Computed properties of Y3C2Br (P-3m1)

The formula and the starting structure were drawn at random, so another structure may well be more stable.

Structure relaxed by LDA in the program GPAW. Also run on that structure: the hybrid HSE06 (VASP). Relaxed separately: the machine-learned potential PET-OMat-S.

Computing times, on virtual CPUs of a shared server
Method | k-points | One run
LDA (GPAW) | 8×8×3 | 68 s on 2 CPUs
HSE06 (VASP) | 4×4×2 | not given
PET-OMat-S | n/a | under 1 s on 1 CPU
One run is the wall time to compute the 6-atom cell from scratch, at fixed geometry with those k-points, plus any analysis of its bands, orbitals and charges, which differs between methods.

The formation energy's elemental references include the Br2 molecule and diamond-cubic C.

Property | LDA | HSE06 | PET-OMat-S
Band gap (eV) | 0.06 | 0.81 | n/a
Formation energy (eV/atom) | −0.940 | n/a | −0.869
Volume per atom (Å³) | 18.34 | n/a | 19.78
Bulk modulus (GPa) | 96 | n/a | 76
Shear modulus (GPa) | 59 | n/a | 48
Debye temperature from elasticity (K) | 408 | n/a | 371
Highest TO phonon at Γ (cm⁻¹) | 551 | n/a | 514

The LDA gap is so narrow that the bands may be crossed or inverted. The hybrid HSE06@PBE in the program GPAW has no result, as it needs a gap in the underlying bands, and they have none.

At 0 K, LDA finds it unstable, with imaginary vibration at the zone centre (down to 194i cm⁻¹).

The crystal is trigonal (P-3m1). Its primitive cell in extended XYZ format, in Å:
6
Lattice="3.6072 0 0 -1.8036 3.1239 0 0 0 9.7634" pbc="T T T"
C 1.804 1.041 6.436
C 0 2.083 3.327
Br 0 0 0
Y 0 2.083 7.545
Y 0 0 4.882
Y 1.804 1.041 2.219